Relaxed surfaces of InGeTe2 (R-3m)

Miller indices refer to the conventional cell with roughly a = 4.3 Å, c = 21.3 Å. A slab's termination, or an adsorbate's site, needn't be the most stable one. Unless it was free, the lattice is the bulk crystal's, which may come from another functional.

A (20-25) slab (14 Ge, 14 In and 28 Te atoms), relaxed in r2SCAN+rVV10:
56
Lattice="8.5663 0 0 -2.1416 15.3189 0 0 0 26.2185" pbc="T T F"
In 6.429 15.272 7.089
Te 2.14 2.287 7.456
Te 6.429 2.284 7.463
Ge 0.001 3.998 8.037
Ge 4.287 4.098 8.114
Te 2.162 6.507 8.348
Te 6.404 6.513 8.347
In 0.008 8.406 9.141
In 4.276 8.407 9.157
Te 2.148 10.579 9.22
Te 6.41 10.585 9.168
Ge -0.013 12.586 9.971
Ge 4.3 12.576 9.973
Te 2.135 14.618 10.147
Te 6.428 14.632 10.172
In 2.152 1.5 10.324
In 6.414 1.5 10.333
Te 0.001 3.727 10.83
Te 4.284 3.745 10.855
Ge 6.438 5.77 11.048
Ge 2.136 5.779 11.06
Te 0.001 7.777 11.986
Te 4.284 7.775 11.99
In 6.425 9.899 12.129
In 2.144 9.892 12.206
Te -0.01 12.069 12.685
Te 4.296 12.067 12.685
Ge 2.137 14.137 12.948
Ge 6.43 14.08 13.271
Te 2.152 0.83 13.533
Te 6.412 0.832 13.533
In -0.003 3.007 14.012
In 4.283 3 14.089
Te 2.141 5.121 14.232
Te 6.424 5.124 14.228
Ge 0.006 7.119 15.159
Ge 4.27 7.128 15.171
Te 2.141 9.172 15.388
Te 6.424 9.154 15.363
In -0.011 11.399 15.895
In 4.294 11.399 15.886
Te 2.139 13.585 16.047
Te 6.432 13.6 16.071
Ge 2.154 0.313 16.247
Ge 6.407 0.323 16.246
Te -0.007 2.319 16.998
Te 4.298 2.314 17.051
In 2.134 4.492 17.078
In 6.432 4.492 17.062
Te -0.02 6.392 17.871
Te 4.304 6.386 17.872
Ge 6.42 8.801 18.104
Ge 2.14 8.901 18.181
Te 0.002 10.612 18.762
Te 4.279 10.615 18.756
In 2.137 12.946 19.129

A (20-25) slab (20 Ge, 20 In and 40 Te atoms), relaxed in r2SCAN+rVV10:
80
Lattice="8.5663 0 0 -2.1416 15.3189 0 0 0 31.3092" pbc="T T F"
In 0.002 0.052 7.032
Te 2.139 2.337 7.481
Te 6.433 2.339 7.485
Ge 0.005 4.048 8.062
Ge 4.286 4.148 8.135
Te 2.165 6.519 8.378
Te 6.405 6.509 8.39
In 0.001 8.429 9.113
In 4.286 8.432 9.129
Te 6.415 10.605 9.122
Te 2.15 10.597 9.182
Ge 0.016 12.594 9.886
Ge 4.277 12.583 9.891
Te 2.14 14.644 10.057
Te 6.428 14.649 10.098
In 2.157 1.505 10.351
In 6.413 1.506 10.357
Te 0.004 3.735 10.848
Te 4.287 3.749 10.873
Ge 2.136 5.794 11.127
Ge 6.439 5.771 11.128
Te 0.004 7.797 11.956
Te 4.285 7.793 11.958
In 6.427 9.936 12.138
In 2.147 9.91 12.233
Te 0.006 12.105 12.602
Te 4.284 12.1 12.605
Ge 2.137 14.212 12.9
Ge 6.429 14.201 13.122
Te 2.146 0.872 13.493
Te 6.422 0.87 13.494
In -0.01 3.056 13.999
In 4.291 3.059 14.051
Te 2.137 5.2 14.318
Te 6.43 5.202 14.35
Ge 0.014 7.19 14.991
Ge 4.262 7.196 14.999
Te 2.143 9.22 15.319
Te 6.422 9.214 15.324
In 0.009 11.402 15.657
In 4.275 11.402 15.652
Te 2.14 13.584 15.99
Te 6.427 13.589 15.985
Ge 2.163 0.289 16.31
Ge 6.411 0.294 16.318
Te -0.006 2.283 16.959
Te 4.288 2.285 16.991
In 2.133 4.425 17.258
In 6.435 4.429 17.31
Te 0.003 6.615 17.816
Te 4.279 6.613 17.816
Ge 6.421 8.602 18.188
Ge 2.146 8.591 18.409
Te -0.001 10.703 18.704
Te 4.277 10.699 18.708
In 2.137 12.894 19.076
In 6.423 12.868 19.171
Te -0.001 15.011 19.352
Te 4.279 15.006 19.353
Ge -0.014 1.714 20.182
Ge 4.289 1.691 20.182
Te 2.138 3.736 20.436
Te 6.42 3.75 20.462
In 0.011 5.979 20.953
In 4.268 5.98 20.959
Te 6.422 8.155 21.211
Te 2.143 8.16 21.253
Ge 0.006 10.221 21.418
Ge 4.267 10.21 21.423
Te 2.134 12.207 22.127
Te 6.434 12.199 22.187
In -0.003 14.372 22.181
In 4.282 14.375 22.196
Te 0.02 0.976 22.92
Te 4.26 0.966 22.931
Ge 2.139 3.337 23.175
Ge 6.42 3.437 23.247
Te -0.009 5.146 23.824
Te 4.286 5.148 23.828
In 6.423 7.433 24.277

A (2 1 -3 13) slab (20 Ge, 20 In and 40 Te atoms), relaxed in r2SCAN+rVV10:
80
Lattice="11.3322 0 0 -4.8566 18.5495 0 0 0 24.9334" pbc="T T F"
In 11.239 0.131 7.127
Te -3.065 16.072 7.314
Te -0.56 6.8 7.37
Ge 0.748 4.436 7.803
Te 2.589 1.573 7.936
Ge -1.596 13.613 7.872
Te 0.089 10.927 7.984
Te 3.162 5.687 8.322
Te 0.72 15.029 8.373
In 1.597 8.381 8.502
In -0.873 17.585 8.499
Te 4.037 10.07 8.87
Te 6.46 0.708 8.98
Ge 4.749 3.2 8.959
Ge 2.269 12.331 8.964
In 5.593 7.466 9.354
In 3.212 16.703 9.429
Te 7.325 4.809 9.497
Te 4.923 14.104 9.475
Ge 8.772 2.418 9.886
Ge 6.275 11.65 9.907
In -1.639 6.554 10.08
Te 8.124 9.086 10.13
In -4.064 15.804 10.061
Te 5.717 18.336 10.166
Te -0.016 3.932 10.465
Te -2.433 13.221 10.497
Ge 1.656 1.397 10.574
Ge -0.807 10.661 10.583
In 2.416 5.609 11.296
Te 0.759 8.171 11.262
In -0.031 14.858 11.347
Te -1.673 17.429 11.273
Te 4.042 2.994 11.611
Te 1.606 12.252 11.657
Ge 5.63 0.521 11.759
Ge 3.111 9.768 12.07
Te 4.857 7.249 12.348
In 4.038 13.953 12.435
Te 2.41 16.53 12.378
In 6.485 4.688 12.499
Te 8.113 2.11 12.555
Te 5.666 11.392 12.585
Ge 7.412 8.873 12.864
Ge 4.892 18.119 13.174
Te 8.917 6.388 13.277
Te 6.481 15.647 13.323
In -0.778 3.782 13.587
In -3.225 13.031 13.637
Te 0.863 1.211 13.661
Te -1.568 10.47 13.672
Te 1.623 5.42 14.436
Ge -0.002 7.98 14.35
Ge -2.466 17.243 14.36
Te -0.794 14.709 14.469
Te 4.806 0.305 14.768
Te 2.399 9.555 14.803
In 3.255 2.837 14.872
In 0.83 12.086 14.854
Ge 4.248 6.99 15.026
Ge 1.751 16.223 15.048
Te 3.198 13.832 15.437
In 7.311 1.937 15.504
Te 5.599 4.537 15.459
In 4.93 11.174 15.58
Ge 8.254 6.31 15.969
Ge 5.773 15.441 15.974
Te 4.063 17.933 15.954
Te 6.486 8.571 16.063
In 0.064 1.056 16.435
In -2.406 10.259 16.432
Te 9.803 3.612 16.56
Te 7.361 12.953 16.611
Te -0.899 7.713 16.95
Te -3.398 17.068 16.997
Ge 0.786 5.028 17.061
Ge -1.557 14.204 17.13
Te 2.255 2.569 17.62
Te -0.249 11.841 17.563
In -0.716 18.509 17.806

A (1 1 -2 12) slab (8 Ge, 8 In and 16 Te atoms), relaxed in r2SCAN+rVV10:
32
Lattice="7.4187 0 0 2.4729 11.0677 0 0 0 23.9644" pbc="T T F"
Te 7.619 3.302 7.089
In 6.191 6.13 7.242
Te 4.932 8.96 7.194
Ge 1.329 0.712 7.497
Te 3.695 1.67 8.533
Te 8.75 7.238 8.555
Ge 7.134 9.857 8.645
In 2.332 4.404 8.801
Ge 3.783 8.355 9.622
In 6.301 2.871 9.715
Te 0.03 0.034 9.838
Te 4.935 5.57 9.992
Ge 7.5 6.682 11.118
Te 6.2 9.365 11.188
In 2.488 1.128 11.291
Te 1.177 3.907 11.435
Te 2.532 7.748 12.53
In 8.64 10.527 12.674
Te 4.928 2.29 12.777
Ge 3.628 4.972 12.846
Te 6.193 6.085 13.973
Te 1.206 0.553 14.126
In 4.827 8.783 14.249
Ge 7.345 3.3 14.342
In 8.796 7.251 15.163
Ge 3.994 1.798 15.319
Te 2.378 4.416 15.41
Te 7.432 9.985 15.431
Ge 9.799 10.943 16.468
In 4.937 5.525 16.722
Te 6.196 2.695 16.771
Te 3.509 8.353 16.875

A (1 0 -1 13) slab (14 Ge, 14 In and 28 Te atoms), relaxed in r2SCAN+rVV10:
56
Lattice="8.5663 0 0 -2.1416 17.535 0 0 0 24.7172" pbc="T T F"
Ge 0.001 3.975 7.486
Te -0.014 9.406 7.579
Te 4.278 9.434 7.597
In 0.018 14.732 7.73
In 4.237 14.707 7.73
Te 1.993 2.232 8.238
Te 6.55 2.242 8.21
Ge 2.153 7.945 8.658
Ge 6.394 7.946 8.658
Te 2.117 12.733 8.991
Te 6.428 12.746 8.953
In 4.285 0.397 9.486
In -0.022 0.609 9.65
Te 0.001 5.538 9.79
Ge -0.033 10.953 9.809
Te 4.277 5.652 9.874
Ge 4.282 10.9 9.954
Te -0.089 16.1 10.547
Te 4.372 16.083 10.54
In 6.357 3.815 10.74
In 2.207 3.811 10.775
Te 2.184 9.178 11.143
Te 6.378 9.181 11.149
Ge 2.101 14.244 11.324
Ge 6.439 14.241 11.297
Te -0.032 2.13 12.108
Te 4.31 2.054 12.056
In 0 7.334 12.359
In 4.283 7.334 12.359
Te 0.032 12.539 12.609
Te 4.256 12.615 12.661
Ge 2.128 0.428 13.42
Ge 6.465 0.425 13.394
Te 2.188 5.488 13.568
Te 6.382 5.491 13.574
In 6.36 10.858 13.942
In 2.209 10.854 13.977
Te 2.053 16.121 14.177
Te 6.513 16.104 14.17
Ge 4.284 3.769 14.763
Te 4.29 9.017 14.843
Ge 0.033 3.716 14.908
Te -0.001 9.131 14.927
In 0.022 14.059 15.067
In 4.281 14.271 15.231
Te 6.449 1.936 15.727
Te 2.139 1.923 15.764
Ge 2.172 6.722 16.059
Ge 6.413 6.724 16.06
Te 2.016 12.427 16.507
Te 6.573 12.437 16.48
In 2.187 17.497 16.988
In 6.406 17.472 16.987
Te 4.289 5.235 17.12
Te 0.014 5.263 17.138
Ge -0.001 10.693 17.231

A (01-12) slab (8 Ge, 8 In and 16 Te atoms), relaxed in r2SCAN+rVV10:
32
Lattice="7.4315 0 0 0 8.5663 0 0 0 28.3318" pbc="T T F"
In 6.245 2.136 7.015
Ge 2.464 8.564 7.553
Te 3.7 2.06 8.913
Te 0.069 4.31 8.949
Te 3.639 6.473 8.894
Te 0.101 0.026 8.959
Ge 1.15 2.243 10.485
Ge 1.344 6.348 10.528
In 5.087 4.291 10.706
In 4.843 8.514 10.712
Te 6.281 2.11 12.44
Te 2.42 4.308 12.4
Te 6.242 6.472 12.489
Te 2.455 8.555 12.483
Ge 0.045 4.261 14.088
In 3.73 2.143 14.161
In 3.727 6.426 14.17
Ge 7.412 8.544 14.244
Te 1.216 2.189 15.843
Te 5.002 4.272 15.848
Te 5.037 0.024 15.931
Te 1.176 6.393 15.892
In 2.371 0.008 17.625
In 2.614 4.231 17.62
Ge 6.113 2.065 17.804
Ge 6.308 6.527 17.847
Te 7.388 0.027 19.383
Te 3.818 2.19 19.438
Te 7.356 4.309 19.373
Te 3.757 6.343 19.419
Ge 4.993 4.281 20.779
In 1.212 6.419 21.317

A (2 0 -2 17) slab (20 Ge, 20 In and 40 Te atoms), relaxed in r2SCAN+rVV10:
80
Lattice="8.5663 0 0 -2.1416 25.264 0 0 0 24.6293" pbc="T T F"
In 0.001 0.093 7.122
Te 2.154 15.942 7.365
Te 6.438 15.937 7.423
Ge 2.132 7.371 7.868
Ge 6.416 7.366 7.871
Te -0.005 23.205 7.973
Te 4.287 23.207 7.973
Te -0.007 5.57 8.148
Te 4.27 5.572 8.142
In 0.03 14.276 8.45
In 4.279 14.278 8.448
Ge 6.421 21.555 8.81
Te 2.143 12.138 8.919
Te 6.424 12.148 8.95
Ge 2.138 21.435 8.869
In 2.13 3.111 9.088
In 6.421 3.108 9.082
Te 0.026 19.206 9.562
Te 4.266 19.204 9.56
Ge 0.061 10.371 9.924
Ge 4.258 10.365 9.925
Te 4.277 1.012 10.035
In 2.145 17.231 9.968
In 6.431 17.257 10.033
Te -0.004 1.025 10.098
Te 2.14 8.321 10.461
Te 6.423 8.323 10.454
Ge 0.01 24.356 10.497
Ge 4.264 24.356 10.498
In 4.297 6.192 11.143
In -0.014 6.188 11.152
Te 0.016 15.285 11.159
Te 4.281 15.287 11.159
Te 2.139 22.337 11.448
Te 6.422 22.346 11.463
Ge 6.424 13.268 11.652
Ge 2.15 13.38 11.887
Te 2.132 4.128 12.107
Te 6.419 4.119 12.106
In -0.017 20.349 12.316
In 4.301 20.346 12.313
Te 0.005 11.312 12.523
Te 4.292 11.303 12.522
Ge 4.275 2.051 12.742
Ge 0.001 2.163 12.978
Te 6.428 18.349 13.166
Te 2.144 18.358 13.182
Te 2.144 0.144 13.47
Te 6.409 0.146 13.47
In 2.128 9.239 13.486
In 6.439 9.243 13.478
Ge 0.019 16.339 14.131
Ge 4.274 16.339 14.132
Te 0.002 7.107 14.175
Te 4.284 7.11 14.168
Te 6.429 14.406 14.531
Te 2.147 14.419 14.594
In 6.419 23.438 14.596
Ge 2.167 5.066 14.705
Ge 6.363 5.06 14.706
In 2.138 23.464 14.662
Te 0.017 21.491 15.069
Te 4.257 21.489 15.067
In 0.003 12.322 15.548
In 4.295 12.319 15.542
Te 0 3.282 15.68
Te 4.282 3.292 15.71
Ge 6.428 19.14 15.82
Ge 2.145 19.26 15.761
In 2.146 1.153 16.181
In 6.394 1.155 16.18
Te 2.154 9.859 16.487
Te 6.432 9.86 16.481
Te -0.003 17.487 16.657
Te 4.288 17.49 16.656
Ge 0.009 8.065 16.758
Ge 4.293 8.06 16.762
Te 6.411 24.758 17.206
Te 2.129 24.753 17.265
In 6.424 15.337 17.508

A (21-37) slab (18 Ge, 18 In and 36 Te atoms), relaxed in r2SCAN+rVV10 with the first 26 atoms held:
72
Lattice="9.5874 0 0 -3.8071 18.2828 0 0 0 25.7736" pbc="T T F"
In 1.933 7.437 10.981
In 4.824 16.578 10.981
Te 4.871 6.579 11.335
Te -1.826 15.72 11.335
Ge 7.684 5.629 11.616
Ge 0.987 14.771 11.616
Te 0.909 4.68 11.898
Te 3.799 13.821 11.898
In 3.847 3.822 12.252
In 6.737 12.963 12.252
Te 6.785 2.964 12.605
Te 0.087 12.105 12.605
Ge 0.01 2.014 12.887
Ge 2.9 11.156 12.887
Te 2.823 1.065 13.168
Te 5.713 10.206 13.168
In 5.76 0.207 13.522
In -0.937 9.348 13.522
Te 2.001 8.49 13.876
Te 4.891 17.631 13.876
Ge 4.814 7.54 14.157
Ge -1.884 16.682 14.157
Te 7.626 6.591 14.439
Te 0.929 15.732 14.439
In 0.977 5.733 14.792
In 3.867 14.874 14.792
In 9.45 0.004 7.098
Te 5.789 8.156 7.529
Te -0.919 17.263 7.482
Ge -1.229 7.325 7.986
Ge 1.762 16.406 8.006
Te 4.835 15.42 8.14
Te 1.988 6.32 8.192
In 4.796 5.603 8.571
In -1.901 14.714 8.581
Te 7.692 4.731 8.728
Te 1.005 13.855 8.748
Te 3.784 2.767 9.246
Ge 1.088 3.958 9.183
Te 6.667 11.91 9.27
Ge 3.943 12.944 9.251
In 6.674 1.99 9.81
In 0.003 11.087 9.802
Te 0.029 0.961 10.031
Ge 2.819 0.111 10.074
Ge 5.689 9.249 10.071
Te 2.954 10.147 10.098
Te -0.99 8.271 10.585
Te 1.887 17.42 10.56
Te 3.9 4.899 15.188
Te -2.784 14.033 15.214
Te -0.044 3.023 15.675
Ge 6.808 3.921 15.703
Te 2.881 12.209 15.743
Ge 0.091 13.058 15.7
In 2.907 2.083 15.972
In 5.823 11.18 15.963
Ge 8.555 0.226 16.522
Te 5.83 1.26 16.504
Te -0.874 10.402 16.528
Ge 1.822 9.212 16.59
Te 4.806 8.439 17.046
Te -1.902 17.597 17.025
In 7.702 7.566 17.202
In 1.004 16.738 17.192
Te 0.922 6.849 17.582
Te 3.855 16.033 17.634
Ge 4.139 5.845 17.788
Ge -2.659 15.047 17.768
Te 6.708 5.014 18.245
Te 0.022 14.19 18.291
In 3.048 13.166 18.676

A (11-26) slab (7 Ge, 7 In and 14 Te atoms), relaxed in r2SCAN+rVV10 with the first 12 atoms held:
28
Lattice="7.4187 0 0 2.4729 8.2133 0 0 0 26.2621" pbc="T T F"
Te 7.419 2.178 10.825
Te 8.655 6.431 10.914
In 2.473 3.746 11.783
Ge 3.709 7.853 11.783
Te 3.709 1.061 12.652
Te 4.946 5.314 12.741
In 6.182 2.629 13.61
Ge 7.419 6.736 13.61
Te 2.473 8.158 14.479
Te 8.655 4.197 14.568
In 2.473 1.512 15.437
Ge 3.709 5.619 15.437
Te 6.273 0.673 7.21
Te 7.656 4.55 7.253
Ge 1.041 2.067 8.197
In 2.315 6.346 8.221
Te 3.838 3.405 9.078
Te 4.944 7.483 9.08
Ge 4.95 0.925 9.667
In 6.212 4.955 9.789
Te 6.164 6.992 16.248
Te 4.924 3.107 16.391
Ge 7.593 4.521 17.113
In 6.189 0.397 17.322
Te 2.553 5.827 18.214
Te 1.448 1.969 18.264
Ge 3.688 3.425 18.859
In 5.143 7.428 19.155

A (21-37) slab (9 Ge, 9 In and 18 Te atoms), relaxed in r2SCAN+rVV10 with the first 14 atoms held:
36
Lattice="9.5874 0 0 -2.8901 9.1414 0 0 0 25.4199" pbc="T T F"
Te -0.909 5.683 10.627
In -0.977 8.743 10.981
Te 1.846 2.661 11.335
Ge 1.904 5.629 11.616
Te 1.961 8.598 11.898
In 4.784 2.516 12.252
Te 4.716 5.576 12.605
Ge 4.774 8.544 12.887
Te 7.721 2.371 13.168
In 7.654 5.43 13.522
Te -2.001 8.49 13.876
Ge 0.947 2.317 14.157
Te 1.004 5.285 14.439
In 0.937 8.344 14.792
In 6.71 9.029 7.066
Te 0.081 3.079 7.488
Ge 0.068 5.88 8.046
Te 0.093 9.106 8.115
In 2.813 2.894 8.58
Te 2.738 5.928 8.737
Te 5.798 2.767 9.249
Ge 2.719 8.988 9.236
In 5.695 5.788 9.799
Te 5.705 8.906 9.99
Ge 8.634 2.667 10.088
Te 3.737 2.234 15.183
Te 3.784 8.203 15.644
Ge 3.816 5.335 15.699
In 6.741 2.162 15.97
Te 6.634 5.191 16.5
Ge 6.923 8.086 16.571
Te 0.084 2.067 17.035
In 0.073 5.066 17.196
Te -0.132 7.947 17.573
Ge 2.762 2.193 17.783
Te 2.798 4.891 18.244

A (2 0 -2 11) slab (16 Ge, 16 In and 32 Te atoms), relaxed in r2SCAN+rVV10 with the first 22 atoms held:
64
Lattice="8.5663 0 0 -2.1416 19.5303 0 0 0 24.9881" pbc="T T F"
Te 2.142 15.82 10.771
Te 6.425 15.82 10.771
In 0 13.64 11.163
In 4.283 13.64 11.163
Te 2.142 11.46 11.555
Te 6.425 11.46 11.555
Ge 0 9.403 11.829
Ge 4.283 9.403 11.829
Te 2.142 7.346 12.102
Te 6.425 7.346 12.102
In 0 5.166 12.494
In 4.283 5.166 12.494
Te 2.142 2.987 12.886
Te 6.425 2.987 12.886
Ge 0 0.93 13.16
Ge 4.283 0.93 13.16
Te 0 18.403 13.433
Te 4.283 18.403 13.433
In 2.142 16.223 13.825
In 6.425 16.223 13.825
Te 0 14.043 14.217
Te 4.283 14.043 14.217
In 8.544 0.02 7.102
Te -0.003 17.272 7.582
Te 4.279 17.27 7.578
Ge 6.415 15.494 8.017
Te 0.021 13.035 8.117
Te 4.261 13.018 8.123
Ge 2.111 15.343 8.056
Te -0.004 8.984 8.746
In 2.135 11.059 8.713
In 6.426 11.063 8.713
Te 4.284 8.985 8.808
Te 0.003 4.91 9.298
Te 4.278 4.928 9.303
Ge 2.125 6.842 9.372
Ge 6.434 6.847 9.369
In 2.159 2.712 9.795
In 6.397 2.71 9.792
Te 0.002 0.403 10.186
Te 4.279 0.402 10.185
Ge 0.023 17.988 10.288
Ge 4.25 17.983 10.287
Ge 2.118 11.875 14.7
Ge 6.458 11.88 14.701
Te 0.004 9.931 14.804
Te 4.281 9.93 14.803
In 2.124 7.62 15.193
In 6.453 7.622 15.196
Ge 2.158 3.491 15.616
Ge 6.416 3.485 15.619
Te 0.005 5.404 15.685
Te 4.281 5.423 15.691
Te -0.001 1.347 16.18
Te 4.287 1.348 16.242
In 0.007 18.804 16.275
In 4.282 18.8 16.275
Ge 0.031 14.52 16.933
Te 2.12 16.828 16.871
Te 6.447 16.845 16.865
Ge 4.293 14.369 16.971
Te 2.144 12.591 17.406
Te 6.429 12.593 17.41
In 4.305 10.313 17.887

A (11-23) slab (14 Ge, 14 In and 28 Te atoms), relaxed in r2SCAN+rVV10:
56
Lattice="7.4315 0 0 2.4686 14.6305 0 0 0 28.6766" pbc="T T F"
In 9.879 14.622 6.993
Te 2.446 4.448 7.711
Te 3.694 11.767 7.687
Ge 3.537 2.05 8.369
Ge 4.81 9.227 8.431
Te 6.051 6.308 8.549
Te 7.348 13.539 8.566
In 7.507 3.845 9.337
In 8.781 11.112 9.342
Te 1.294 0.993 9.678
Te 2.528 8.319 9.698
Ge 3.748 5.598 9.884
Ge 4.932 12.893 9.938
Te 4.845 2.855 10.69
Te 6.122 10.149 10.682
In 6.079 0.106 11.108
In 7.29 7.374 11.058
Te 2.532 12.08 11.846
Te 1.261 4.747 11.877
Ge 3.681 9.349 12.274
Ge 2.488 2.105 12.413
Te 4.868 6.649 12.757
Te 6.096 13.975 12.751
In 6.236 3.988 13.435
In 7.444 11.324 13.421
Te 8.754 8.565 13.843
Te 7.497 1.241 13.854
Ge 2.481 5.851 14.338
Ge 3.716 13.166 14.338
Te 3.64 3.136 14.833
Te 4.898 10.46 14.822
In 6.158 7.714 15.241
In 4.95 0.378 15.256
Te 7.526 5.052 15.92
Te 8.767 12.357 15.925
Ge 2.474 9.597 16.264
Ge 1.282 2.353 16.402
Te 3.702 6.954 16.799
Te 4.899 14.253 16.831
In 5.104 4.327 17.619
In 6.315 11.595 17.569
Te 6.272 1.553 17.995
Te 7.55 8.847 17.986
Ge 2.5 13.439 18.739
Ge 1.215 6.104 18.793
Te 2.435 3.383 18.979
Te 3.668 10.709 18.998
In 3.613 0.59 19.335
In 4.888 7.857 19.339
Te 6.344 5.394 20.127
Te 7.515 12.793 20.11
Ge 7.585 2.474 20.246
Ge 8.858 9.651 20.308
Te 2.517 7.253 20.965
Te 3.738 14.565 20.989
In 4.984 11.711 21.684

A (2 1 -3 13) slab (10 Ge, 10 In and 20 Te atoms), relaxed in r2SCAN+rVV10 with the first 16 atoms held:
40
Lattice="9.5874 0 0 2.8702 10.9627 0 0 0 24.7245" pbc="T T F"
In 2.87 0.085 10.348
Te 5.808 0.99 10.557
Ge 8.621 1.927 10.878
Te 1.846 2.864 11.198
In 4.784 3.768 11.407
Te 7.721 4.672 11.616
Ge 10.534 5.609 11.937
Te 3.76 6.546 12.258
In 6.697 7.451 12.467
Te 9.635 8.355 12.676
Ge 2.86 9.292 12.996
Te 5.673 10.229 13.317
In 5.74 0.17 13.526
Te 8.678 1.075 13.735
Ge 1.904 2.012 14.056
Te 4.716 2.949 14.376
In 12.335 10.92 7.177
Te 2.852 1.06 7.486
Ge 5.58 1.866 7.906
Te 8.632 2.839 8.071
In 1.899 3.656 8.419
Te 4.845 4.465 8.374
Te 10.467 6.47 8.888
Ge 7.764 5.403 8.959
In 3.807 7.356 9.275
Te 6.802 8.346 9.514
Ge 9.496 9.029 9.963
Te 2.863 10.176 10.207
Te 10.54 4.723 14.699
In 7.701 3.87 14.824
Ge 3.872 5.839 14.95
Te 6.596 6.531 15.418
In 9.577 7.513 15.626
Te 2.892 8.445 15.959
Ge 5.601 9.639 16.033
In 8.628 0.283 16.517
Te 8.536 10.402 16.536
Te 1.84 1.125 16.8
Ge 5.003 2.066 17.055
Te 7.614 2.81 17.527

A (20-25) slab (7 Ge, 7 In and 14 Te atoms), relaxed in r2SCAN+rVV10 with the first 10 atoms held:
28
Lattice="4.2832 0 0 -2.1416 15.3189 0 0 0 25.8287" pbc="T T F"
Te 0 3.677 10.954
Ge 2.142 5.701 11.412
Te 0 7.725 11.871
In 2.142 9.905 12.261
Te 0 12.085 12.651
Ge 2.142 14.109 13.109
Te 2.142 0.814 13.568
In 0 2.994 13.958
Te 2.142 5.174 14.347
Ge 0 7.198 14.806
In 2.14 15.261 7.081
Te 2.136 2.197 7.5
Ge 0.006 4.217 8.227
Te 2.14 6.234 8.495
In 0.002 8.385 8.954
Te 2.14 10.687 9.232
Ge 0.003 12.488 9.906
Te 2.135 14.729 10.171
In 2.139 1.483 10.341
Te 2.14 9.223 15.287
In 0.001 11.448 15.846
Te 2.143 13.597 15.99
Ge 2.137 0.324 16.271
Te 0.004 2.336 16.99
In 2.139 4.53 17.184
Te -0.002 6.395 17.781
Ge 2.137 8.852 18.066
Te -0.003 10.578 18.605

A (10-11) slab (8 Ge, 8 In and 16 Te atoms), relaxed in r2SCAN+rVV10:
32
Lattice="4.2832 0 0 0 14.2325 0 0 0 28.9516" pbc="T T F"
Ge 0 10.248 7.364
Te 2.142 11.987 7.852
Te 0 5.345 8.132
In 0 0.158 8.736
In 2.142 6.913 9.265
Te 2.142 2.167 9.845
Te 0 9.147 9.891
Ge 0 3.945 10.589
Ge 2.142 11.093 10.685
Te 0 12.981 11.576
Te 2.142 5.776 11.934
In 2.142 0.802 12.586
In 0 7.71 12.789
Te 2.142 9.865 13.413
Te 0 2.653 13.624
Ge 0 11.731 14.23
Ge 2.142 4.435 14.722
Te 2.142 13.513 15.327
Te 0 6.301 15.539
In 2.142 8.456 16.163
In 0 1.131 16.366
Te 0 10.39 17.018
Te 2.142 3.185 17.375
Ge 0 5.073 18.267
Ge 2.142 12.221 18.362
Te 2.142 7.019 19.061
Te 0 13.999 19.107
In 0 9.253 19.687
In 2.142 1.776 20.215
Te 2.142 10.821 20.82
Te 0 4.179 21.099
Ge 2.142 5.918 21.588
